Relaxed structures from a DFT study of interstitial H near the interface of amorphous HfO2 on amorphous InGa3Zn2O8

They can include metastable forms and reference structures, such as a clean host or a free molecule. Learned potentials proposed many of the starting structures, and made any amorphous part.

A periodic cell (Ga30HHf40In10O160Zn20, net moment 1 μB), relaxed in r2SCAN:
261
Lattice="11 0 0 0 11 0 0 0 25.96" pbc="T T T"
Ga 0.911 4.805 0.213
O 0.67 1.3 0.362
Ga 1.858 9.329 0.531
O 4.302 10.954 0.618
O 4.514 5.71 0.689
O 0.62 7.983 0.775
O 10.322 5.791 0.944
O 3.498 8.421 0.855
Zn 4.805 1.839 0.996
In 9.758 2.42 1.09
O 7.73 9.914 1.33
Zn 7.322 0.818 1.742
O 1.87 5.468 1.69
O 7.195 5.843 1.74
Zn 7.106 7.94 1.79
In 9.818 9.789 1.84
O 1.056 10.323 1.91
Ga 1.427 1.264 2.124
O 6.257 2.585 2.128
Ga 4.529 9.744 2.061
O 3.184 1.996 2.164
Zn 5.767 4.529 2.158
Ga 0.541 6.743 2.271
O 9.088 7.741 2.315
O 0.609 3.009 2.364
In 3.499 6.744 2.433
O 9.358 0.842 2.458
O 8.902 3.7 2.536
Ga 8.925 5.584 2.554
Zn 2.681 3.804 2.711
O 5.251 8.052 2.836
O 5.787 0.027 2.962
O 1.74 7.838 3.135
O 4.27 4.896 3.37
O 3.362 10.135 3.441
Zn 7.602 2.805 3.647
O 10.624 5.764 3.558
Zn 4.069 0.97 3.703
Ga 1.528 9.64 3.723
Ga 0.207 4.04 3.883
O 1.196 0.733 4.04
O 10.328 9.625 3.978
O 8.208 6.037 4.298
In 10.105 0.78 4.508
In 9.075 7.943 4.494
Ga 6.758 10.634 4.463
O 1.939 4.235 4.559
Ga 5.448 7.872 4.702
O 7.113 8.866 4.664
O 8.025 0.982 4.912
O 3.477 6.89 4.872
O 10.253 2.954 5.02
O 6.599 3.562 5.059
O 3.707 1.952 5.249
Ga 3.493 5.045 5.169
Ga 7.22 5.18 5.543
O 1.635 9.31 5.585
O 5.898 6.426 5.707
O 5.889 0.219 5.976
In 1.919 1.251 6.01
Ga 2.767 8.014 6.13
Zn 5.079 2.891 6.153
O 4.583 8.685 6.34
O 10.831 0.332 6.548
O 9.739 7.91 6.463
Zn 0.026 9.322 6.676
Ga 7.468 1.106 6.76
Ga 10.451 3.397 6.795
O 4.096 4.515 6.847
Ga 4.745 10.375 7.113
O 1.078 2.679 7.298
O 7.918 5.197 7.276
O 10.522 5.152 7.282
O 3.039 0.024 7.399
Zn 5.66 7.222 7.407
O 6.318 2.322 7.562
O 9.1 2.31 7.564
Ga 9.118 6.615 7.615
O 2.033 7.439 7.717
O 8.321 10.754 7.783
Ga 9.942 0.622 8.216
Zn 0.928 5.882 8.254
O 7.395 7.647 8.251
O 5.771 10.41 8.63
In 7.702 3.604 8.66
O 0.377 9.848 8.664
Ga 4.223 4.658 8.777
O 4.55 6.64 8.887
Ga 7.443 9.428 8.86
Ga 2.192 10.346 8.896
Zn 1.759 2.655 9.018
Zn 5.462 1.522 9.167
O 3.77 2.868 9.162
O 10.197 6.912 9.211
Ga 2.849 7.394 9.453
O 6.025 4.606 9.641
O 2.354 5.479 9.602
O 3.458 9.18 9.572
O 1.953 0.781 9.985
Ga 10.706 8.703 10.005
O 9.906 1.03 10.058
O 7.175 2.044 10.064
O 8.934 9.344 10.142
In 6.338 6.652 10.181
O 8.861 4.175 10.456
O 6.417 8.841 10.508
O 1.328 7.868 10.612
Ga 9.552 5.892 10.674
Ga 4.856 9.9 10.668
O 4.863 0.723 10.814
O 1.105 3.153 10.757
Ga 8.291 0.934 11.006
Zn 0.487 0.472 11.155
In 3.322 2.011 11.2
O 8.15 6.872 11.223
Ga 1.823 4.818 11.378
Zn 7.15 3.495 11.492
O 3.509 4.044 11.703
O 10.979 5.354 11.693
Ga 7.945 8.811 11.702
O 5.077 6.697 11.862
O 0.062 9.639 11.876
In 10.227 3.161 11.981
O 7.709 10.69 12.229
O 4.465 9.38 12.383
O 8.282 2.128 12.5
Ga 4.712 5.084 12.517
Ga 1.109 8.084 12.495
O 10.938 1.332 12.835
O 2.096 6.373 12.848
O 2.782 0.978 12.928
O 6.195 4.108 12.978
Zn 5.657 8.078 13.168
O 1.279 3.752 13.349
O 10.572 7.433 13.422
O 7.557 8.274 13.409
Zn 10.268 10.46 13.433
Zn 3.435 10.266 13.621
O 9.691 4.228 13.796
Hf 0.246 5.54 13.856
Hf 7.371 0.879 14.054
Hf 1.532 1.976 14.096
O 2.059 8.659 14.083
O 4.271 5.271 14.373
Zn 8.906 7.481 14.52
O 5.673 2.039 14.746
Hf 3.149 6.953 14.701
O 8.843 10.728 14.743
Hf 5.698 4.034 15.029
O 4.885 7.98 14.96
O 0.426 10.805 15.044
O 6.071 10.648 15.241
O 8.425 2.196 15.325
O 1.653 5.668 15.38
O 2.993 2.449 15.535
O 7.288 5.12 15.544
O 3.212 10.62 15.515
O 10.071 5.983 15.615
O 0.367 2.205 15.767
Hf 9.084 4.148 15.767
Hf 9.879 0.888 16.093
Hf 1.498 9.492 16.087
Hf 4.583 0.953 16.161
O 7.94 7.899 16.169
Hf 6.169 8.91 16.357
O 2.627 7.707 16.591
O 10.958 8.132 16.747
O 5.399 4.041 17.036
O 10.933 4.145 17.07
Hf 0.671 6.241 17.054
Hf 1.789 3.002 17.151
O 5.421 7.325 17.538
O 10.05 10.42 17.502
O 5.966 1.301 17.624
O 8.37 4.341 17.686
Hf 6.788 5.72 17.743
O 4.858 9.941 17.749
Hf 9.094 8.524 17.773
O 3.477 1.937 17.936
O 9.446 1.87 17.881
O 7.421 9.716 17.922
O 2.125 10.067 17.885
O 2.18 4.848 18.082
Hf 3.602 8.418 18.338
O 0.987 1.768 18.539
O 8.177 6.894 18.697
Hf 5.259 2.918 18.791
Hf 9.946 3.666 18.864
O 10.708 5.803 18.893
O 1.827 7.465 19.117
Hf 6.423 0.036 19.238
Hf 10.052 0.46 19.24
Hf 2.636 0.56 19.357
O 5.898 4.992 19.386
O 10.159 8.434 19.541
H 5.421 7.406 19.738
O 6.916 2.167 19.785
Hf 1.595 5.529 19.938
O 4.635 0.97 19.997
O 4.484 7.408 19.991
O 3.144 9.618 20.097
O 8.361 10.827 20.135
O 8.758 4.556 20.219
O 0.721 10.842 20.22
O 0.587 3.87 20.338
O 9.754 2.11 20.482
O 4.232 3.463 20.464
Hf 9.425 6.5 20.457
Hf 0.975 8.796 20.53
O 6.154 9.737 20.916
O 2.34 1.686 21.118
Hf 7.714 3.176 21.333
Hf 4.847 5.302 21.275
O 0.389 6.76 21.287
O 8.036 7.665 21.324
O 2.787 5.735 21.526
Hf 0.49 2.232 21.57
Hf 4.389 8.961 21.797
Hf 8.126 9.611 21.827
O 10.284 9.428 21.946
Hf 4.234 1.983 21.998
O 6.704 4.828 22.002
O 2.297 8.424 22.121
O 5.386 7.106 22.247
O 9.177 5.662 22.448
O 6.263 2.104 22.492
O 4.212 10.918 22.458
O 4.271 3.995 22.899
O 8.769 2.764 22.999
Hf 7.301 6.63 23.013
O 0.515 3.461 23.117
Hf 1.659 6.746 23.058
O 0.437 0.906 23.23
O 7.346 8.649 23.537
O 8.707 10.756 23.486
Hf 10.698 10.112 23.76
Hf 9.675 4.382 23.93
O 0.377 8.155 23.945
O 3.203 1.69 23.976
O 4.312 8.892 23.96
O 3.162 6.316 24.319
Hf 7.139 2.131 24.416
O 0.371 5.752 24.506
O 5.887 5.878 24.521
Hf 3.952 10.816 24.506
O 6.09 0.249 24.633
Hf 1.312 2.154 24.663
O 8.571 6.407 24.749
Hf 4.194 4.443 24.83
O 1.933 10.258 24.912
O 8.08 3.831 25.128
Hf 7.54 9.946 25.177
Hf 4.69 7.42 25.307
O 5.453 2.932 25.377
Hf 10.248 7.314 25.406
O 10.721 3.459 25.521
O 2.371 3.785 25.476
O 9.648 9.361 25.497
O 8.224 1.174 25.873
Zn 7.247 5.381 25.873
O 6.324 8.361 25.944

A periodic cell (Ga30HHf40In10O160Zn20, charge -1), relaxed in r2SCAN:
261
Lattice="11 0 0 0 11 0 0 0 25.96" pbc="T T T"
Ga 0.865 4.828 0.206
O 0.659 1.319 0.344
Ga 1.833 9.337 0.521
O 4.297 0.007 0.627
O 4.442 5.81 0.582
O 0.613 7.973 0.75
O 3.494 8.479 0.84
O 10.279 5.807 0.941
Zn 4.827 1.903 1.033
In 9.752 2.412 1.089
O 7.697 9.954 1.306
Zn 7.308 0.818 1.749
O 1.852 5.464 1.672
O 7.133 5.777 1.782
Zn 7.066 7.933 1.802
In 9.785 9.809 1.829
O 1.038 10.331 1.896
Ga 1.427 1.263 2.114
Ga 4.509 9.756 2.058
O 3.181 2.009 2.159
O 6.339 2.498 2.175
Ga 0.562 6.754 2.262
O 9.031 7.758 2.26
O 0.607 3.007 2.353
In 3.531 6.715 2.382
O 9.353 0.854 2.488
Ga 8.921 5.609 2.507
O 8.957 3.718 2.553
Zn 2.643 3.804 2.706
Zn 5.993 4.377 2.682
O 5.237 8.047 2.827
O 5.762 10.99 2.981
O 1.784 7.838 3.095
O 4.237 4.882 3.363
O 3.344 10.145 3.433
O 10.624 5.8 3.543
Zn 4.076 0.969 3.689
Zn 7.842 2.68 3.747
Ga 1.531 9.624 3.712
Ga 0.149 4.044 3.858
O 10.347 9.594 3.946
O 1.209 0.732 4.036
O 8.219 6.05 4.264
In 10.139 0.728 4.539
In 9.086 7.937 4.481
Ga 6.752 10.616 4.467
O 1.887 4.226 4.552
O 7.117 8.848 4.647
Ga 5.437 7.864 4.698
O 6.535 3.679 4.789
O 8.038 0.966 4.934
O 3.473 6.874 4.882
O 10.185 2.955 5.004
O 3.741 1.963 5.23
Ga 3.44 5.031 5.166
Ga 7.241 5.197 5.513
O 1.633 9.283 5.576
O 5.917 6.429 5.705
O 5.914 0.181 6.004
In 1.962 1.236 6.005
Zn 5.133 2.92 6.082
Ga 2.772 8 6.14
O 4.59 8.665 6.351
O 9.743 7.897 6.459
O 10.859 0.307 6.564
Zn 0.044 9.294 6.7
Ga 7.484 1.042 6.8
Ga 10.469 3.376 6.783
O 4.113 4.499 6.824
Ga 4.764 10.343 7.14
O 7.935 5.158 7.23
O 1.115 2.688 7.264
O 10.535 5.136 7.266
O 3.059 0 7.407
Zn 5.674 7.205 7.413
O 6.352 2.342 7.495
O 9.137 2.279 7.577
Ga 9.135 6.586 7.603
O 2.043 7.433 7.736
O 8.353 10.708 7.812
Ga 9.969 0.597 8.239
Zn 0.946 5.857 8.242
O 7.414 7.605 8.271
In 7.735 3.583 8.64
O 0.395 9.819 8.682
O 5.798 10.395 8.656
Ga 4.234 4.625 8.758
O 4.566 6.606 8.891
Ga 7.475 9.385 8.895
Ga 2.215 10.31 8.903
Zn 1.772 2.6 8.999
Zn 5.456 1.528 9.142
O 3.785 2.832 9.156
O 10.215 6.88 9.208
Ga 2.87 7.365 9.469
O 6.045 4.565 9.637
O 2.366 5.443 9.591
O 3.488 9.155 9.595
O 1.97 0.747 9.992
O 7.195 1.988 10.015
Ga 10.735 8.655 10.011
O 9.905 0.998 10.086
In 6.347 6.616 10.195
O 8.97 9.29 10.181
O 8.874 4.144 10.45
O 6.452 8.811 10.534
O 1.353 7.838 10.633
O 1.088 3.101 10.731
Ga 9.566 5.864 10.668
Ga 4.896 9.891 10.673
O 4.893 0.72 10.823
Ga 8.278 0.887 11.018
Zn 0.492 0.432 11.155
In 3.326 1.971 11.215
Ga 1.812 4.752 11.339
O 8.16 6.822 11.252
Zn 7.11 3.447 11.427
O 3.503 4.013 11.697
O 0.007 5.336 11.676
Ga 7.983 8.745 11.742
O 5.064 6.702 11.864
O 0.109 9.619 11.921
In 10.196 3.128 11.951
O 7.75 10.628 12.263
O 4.534 9.405 12.408
O 8.216 2.095 12.5
Ga 4.677 5.086 12.508
Ga 1.126 8.058 12.52
O 10.879 1.293 12.82
O 2.729 0.939 12.936
O 6.196 4.129 12.903
O 2.133 6.36 12.878
Zn 5.676 8.063 13.187
O 1.287 3.717 13.314
O 10.578 7.395 13.42
O 7.586 8.211 13.464
Zn 10.298 10.411 13.47
Zn 3.421 10.237 13.613
O 9.708 4.208 13.768
Hf 0.277 5.52 13.835
Hf 7.373 0.803 14.064
Hf 1.441 1.934 14.078
O 2.08 8.65 14.112
O 4.331 5.249 14.39
Zn 8.844 7.269 14.555
O 5.649 2.031 14.677
Hf 3.167 6.917 14.717
O 8.883 10.668 14.774
Hf 5.829 4.028 14.944
O 4.897 7.96 14.975
O 0.524 10.908 15.102
O 8.37 2.127 15.339
O 6.076 10.637 15.267
O 7.441 5.081 15.424
O 1.666 5.643 15.384
O 2.882 2.356 15.527
O 3.311 10.556 15.535
O 10.096 5.935 15.607
O 0.143 2.376 15.658
Hf 9.275 3.986 15.769
Hf 9.88 0.862 16.111
Hf 4.554 1.013 16.095
Hf 1.561 9.504 16.136
O 7.812 7.67 16.279
Hf 6.107 8.911 16.424
O 2.643 7.678 16.617
O 10.943 8.152 16.683
O 5.504 4.065 16.96
Hf 1.787 3.042 17.145
O 10.981 4.168 17.12
Hf 0.69 6.263 17.064
Hf 6.99 5.854 17.433
O 5.405 7.232 17.532
O 10.114 10.429 17.532
O 5.94 1.248 17.582
O 8.455 4.372 17.616
Hf 9.134 8.525 17.753
O 7.495 9.749 17.831
O 9.478 1.893 17.892
O 3.52 1.991 17.909
O 4.934 9.751 17.935
O 2.164 10.134 17.884
O 2.2 4.862 18.023
Hf 3.657 8.101 18.44
O 1.027 1.762 18.482
Hf 5.346 2.92 18.7
O 8.254 6.888 18.681
Hf 9.982 3.71 18.895
O 10.729 5.824 18.894
O 1.631 7.559 18.983
Hf 6.402 10.976 19.207
Hf 2.686 0.547 19.302
Hf 10.073 0.476 19.26
O 6.199 4.995 19.256
O 10.116 8.495 19.536
H 7.053 4.988 19.731
O 3.805 6.493 19.715
O 6.942 2.172 19.761
Hf 1.75 5.661 19.904
O 4.648 0.952 19.969
O 3.235 9.463 20.09
O 8.357 10.84 20.108
O 8.713 4.578 20.198
O 0.786 10.857 20.189
O 0.664 3.936 20.273
O 4.367 3.512 20.389
Hf 9.463 6.53 20.44
O 9.804 2.148 20.495
Hf 0.966 8.823 20.527
O 6.152 9.769 20.926
O 2.383 1.743 21.066
O 0.398 6.831 21.25
Hf 4.675 5.372 21.267
O 8.055 7.69 21.301
Hf 7.676 3.173 21.363
Hf 0.55 2.346 21.537
O 2.6 5.546 21.736
Hf 8.121 9.629 21.804
O 6.646 4.878 21.891
Hf 4.365 9.081 21.856
O 10.294 9.497 21.91
Hf 4.233 2.047 21.972
O 5.309 7.204 22.029
O 2.276 8.441 22.139
O 9.147 5.673 22.422
O 4.211 0.005 22.479
O 6.256 2.129 22.496
O 4.247 3.993 22.898
Hf 7.267 6.644 22.944
O 8.719 2.804 23.033
O 0.465 3.513 23.115
Hf 1.598 6.759 23.078
O 0.442 0.945 23.188
O 7.285 8.664 23.498
O 8.694 10.751 23.473
Hf 10.686 10.155 23.743
O 0.272 8.182 23.935
O 3.164 1.732 23.979
Hf 9.612 4.435 23.961
O 4.301 8.973 23.968
O 3.136 6.391 24.291
Hf 7.108 2.177 24.449
O 5.841 5.943 24.419
O 0.312 5.789 24.524
Hf 3.92 10.891 24.547
O 6.077 0.289 24.645
Hf 1.269 2.193 24.641
O 8.518 6.412 24.717
Hf 4.146 4.496 24.832
O 1.911 10.27 24.901
O 8.014 3.889 25.148
Hf 7.514 9.961 25.159
Hf 4.665 7.47 25.296
O 5.414 2.988 25.394
O 2.325 3.833 25.443
Hf 10.174 7.354 25.42
O 10.677 3.478 25.515
O 9.619 9.404 25.504
O 8.236 1.214 25.849
Zn 7.106 5.417 25.887
O 6.339 8.35 25.937

A periodic cell (Ga30HHf40In10O160Zn20, charge -1), relaxed in r2SCAN:
261
Lattice="11 0 0 0 11 0 0 0 25.96" pbc="T T T"
Ga 0.892 4.815 0.224
O 0.664 1.304 0.343
Ga 1.849 9.331 0.547
O 4.342 0.018 0.637
O 4.462 5.807 0.577
O 0.63 7.974 0.774
O 3.517 8.495 0.847
Zn 4.855 1.932 1.03
O 10.329 5.802 0.955
In 9.745 2.413 1.081
O 7.73 9.957 1.318
O 1.888 5.467 1.682
Zn 7.327 0.828 1.757
O 7.143 5.773 1.788
Zn 7.085 7.928 1.798
In 9.808 9.806 1.837
O 1.058 10.339 1.908
Ga 1.438 1.277 2.113
O 3.198 2.014 2.145
Ga 4.539 9.767 2.071
O 6.365 2.512 2.171
O 0.62 3.021 2.338
Ga 0.596 6.75 2.281
O 9.04 7.745 2.269
In 3.558 6.715 2.403
O 9.367 0.864 2.486
Ga 8.937 5.63 2.518
O 8.983 3.737 2.551
Zn 2.663 3.801 2.713
Zn 6.017 4.374 2.724
O 5.258 8.055 2.829
O 5.786 0.003 2.98
O 1.815 7.854 3.092
O 4.252 4.879 3.372
O 3.368 10.162 3.439
O 10.643 5.812 3.558
Zn 4.096 0.988 3.689
Ga 1.555 9.641 3.715
Zn 7.893 2.705 3.772
Ga 0.15 4.045 3.85
O 10.356 9.603 3.945
O 1.225 0.759 4.033
O 8.234 6.055 4.28
In 10.156 0.733 4.54
In 9.096 7.948 4.491
Ga 6.774 10.642 4.471
O 1.889 4.213 4.552
Ga 5.461 7.891 4.7
O 7.133 8.873 4.657
O 6.558 3.693 4.794
O 8.06 0.987 4.939
O 3.472 6.869 4.879
O 10.17 2.973 5.001
O 3.753 2.011 5.212
Ga 3.436 5.03 5.168
Ga 7.248 5.213 5.536
O 1.632 9.294 5.566
O 5.925 6.452 5.702
O 5.914 0.232 5.982
In 1.966 1.313 5.997
Zn 5.148 2.94 6.091
Ga 2.768 8.006 6.12
O 4.582 8.693 6.322
O 9.743 7.927 6.467
O 10.875 0.345 6.56
Zn 0.051 9.321 6.696
Ga 7.5 1.079 6.801
Ga 10.439 3.41 6.784
O 4.123 4.522 6.819
Ga 4.75 10.38 7.101
O 1.098 2.746 7.26
O 7.923 5.172 7.259
O 10.514 5.172 7.259
O 3.048 0.044 7.381
Zn 5.653 7.233 7.403
O 6.362 2.365 7.509
O 9.131 2.307 7.602
Ga 9.117 6.618 7.607
O 2.012 7.459 7.707
O 8.367 10.743 7.806
Ga 9.991 0.616 8.248
Zn 0.915 5.889 8.249
O 7.404 7.637 8.24
O 5.803 10.422 8.599
In 7.715 3.608 8.698
O 0.369 9.873 8.673
Ga 4.219 4.662 8.751
O 4.539 6.652 8.877
Ga 7.451 9.416 8.855
Ga 2.196 10.373 8.884
Zn 1.726 2.678 9.004
Zn 5.48 1.524 9.121
O 3.763 2.865 9.112
O 10.187 6.914 9.213
Ga 2.839 7.408 9.432
O 6.004 4.601 9.616
O 2.345 5.487 9.579
O 3.461 9.196 9.55
O 1.947 0.805 9.976
Ga 10.7 8.71 10.008
O 9.924 1.036 10.104
O 7.168 2.037 10.077
In 6.335 6.633 10.164
O 8.925 9.357 10.159
O 8.827 4.159 10.514
O 6.399 8.821 10.486
O 1.332 7.884 10.592
O 1.093 3.178 10.748
Ga 9.532 5.881 10.668
Ga 4.855 9.893 10.664
O 4.862 0.711 10.758
Ga 8.281 0.893 10.989
In 3.361 2.044 11.13
Zn 0.521 0.496 11.201
O 8.14 6.873 11.215
Ga 1.817 4.857 11.367
Zn 7.174 3.44 11.592
O 3.498 4.066 11.671
O 10.965 5.375 11.677
Ga 7.917 8.8 11.697
O 5.148 6.64 11.89
O 0.079 9.653 11.861
In 10.266 3.113 11.997
O 7.617 10.679 12.208
O 4.456 9.363 12.378
O 8.348 2.059 12.508
Ga 4.762 5.02 12.515
Ga 1.119 8.094 12.477
O 2.071 6.384 12.799
O 2.895 1.063 12.9
O 0.071 1.325 12.939
O 6.061 3.854 13.061
Zn 5.651 8.06 13.172
O 1.253 3.807 13.331
O 10.574 7.469 13.418
O 7.549 8.268 13.406
Zn 10.314 10.441 13.443
Zn 3.386 10.283 13.565
O 9.625 4.227 13.742
Hf 0.173 5.55 13.823
Hf 7.397 0.84 14.041
Hf 1.732 2.097 14.1
O 2.097 8.666 14.05
O 4.211 5.263 14.315
Zn 8.948 7.579 14.518
Hf 3.113 6.922 14.646
O 8.83 10.696 14.718
O 5.703 1.86 14.871
O 4.88 7.895 14.957
Hf 5.329 3.818 15.138
O 0.271 10.522 15.13
O 6.122 10.471 15.24
O 8.52 2.146 15.306
O 1.587 5.713 15.31
O 3.058 10.793 15.421
O 3.171 2.841 15.463
O 7.043 4.927 15.602
O 9.981 5.943 15.585
Hf 8.901 4.151 15.682
O 0.659 1.931 15.812
Hf 9.941 0.83 16.077
Hf 1.531 9.427 16.129
Hf 4.707 0.615 16.236
O 7.973 7.85 16.166
Hf 6.151 8.736 16.358
O 2.661 7.651 16.583
O 10.932 8.082 16.773
O 10.941 4.038 16.944
Hf 0.589 6.159 17.011
Hf 1.875 2.987 17.145
O 5.297 3.948 17.154
O 4.724 9.761 17.516
O 9.905 10.389 17.538
O 5.449 7.176 17.599
O 6.035 1.149 17.692
O 8.417 4.284 17.671
O 3.501 1.783 17.847
Hf 6.775 5.548 17.801
Hf 9.063 8.473 17.79
O 9.549 1.843 17.864
O 2.046 10.119 17.884
O 2.133 4.841 17.975
O 7.322 9.572 18.025
Hf 3.638 8.071 18.375
O 1.047 1.802 18.627
O 8.172 6.798 18.7
Hf 5.274 2.76 18.819
Hf 10.059 3.644 18.822
O 10.722 5.752 18.857
O 1.66 7.538 19.008
Hf 10.117 0.459 19.24
Hf 2.652 0.497 19.306
Hf 6.52 10.982 19.332
O 6.092 4.685 19.474
O 3.836 6.412 19.64
O 10.088 8.396 19.578
O 6.957 2.071 19.835
Hf 1.772 5.636 19.882
O 4.649 0.912 19.988
O 3.334 9.449 20.01
O 8.851 4.504 20.223
O 0.776 10.763 20.194
O 8.428 10.8 20.167
O 0.716 3.926 20.302
O 4.137 3.415 20.409
Hf 9.441 6.459 20.419
O 9.845 2.099 20.461
Hf 0.91 8.749 20.508
O 6.175 9.75 21.001
O 2.359 1.611 21.132
Hf 4.712 5.218 21.142
H 6.074 7.546 21.122
O 0.4 6.762 21.247
Hf 7.63 3.281 21.294
O 8.019 7.631 21.318
Hf 0.553 2.326 21.511
O 2.668 5.584 21.706
O 5.416 7.276 21.798
Hf 4.294 9.177 21.834
Hf 8.189 9.587 21.85
Hf 4.186 2.036 22.034
O 6.634 4.934 21.988
O 10.299 9.418 21.958
O 2.282 8.439 22.096
O 4.172 0.007 22.503
O 6.21 2.153 22.485
O 9.183 5.681 22.462
O 4.239 3.987 22.891
O 8.681 2.839 22.962
O 0.465 3.479 23.121
Hf 7.389 6.601 23.052
Hf 1.627 6.737 23.057
O 0.453 0.924 23.213
O 8.728 10.745 23.487
O 7.381 8.62 23.55
Hf 10.724 10.134 23.77
O 4.335 8.94 23.934
O 3.193 1.708 24.03
Hf 9.655 4.378 23.951
O 0.344 8.17 23.959
O 3.175 6.397 24.271
Hf 7.108 2.168 24.397
O 5.864 5.981 24.411
O 0.353 5.769 24.518
O 6.092 0.269 24.61
Hf 1.282 2.175 24.646
Hf 3.945 10.859 24.587
Hf 4.153 4.508 24.821
O 8.563 6.362 24.785
O 1.943 10.252 24.921
O 8.048 3.847 25.145
Hf 7.551 9.979 25.181
Hf 4.683 7.477 25.323
O 5.442 3.007 25.373
O 2.347 3.831 25.438
Hf 10.23 7.332 25.426
O 10.702 3.469 25.526
O 9.657 9.387 25.512
O 8.23 1.19 25.827
Zn 7.112 5.342 25.909
O 6.34 8.385 25.952
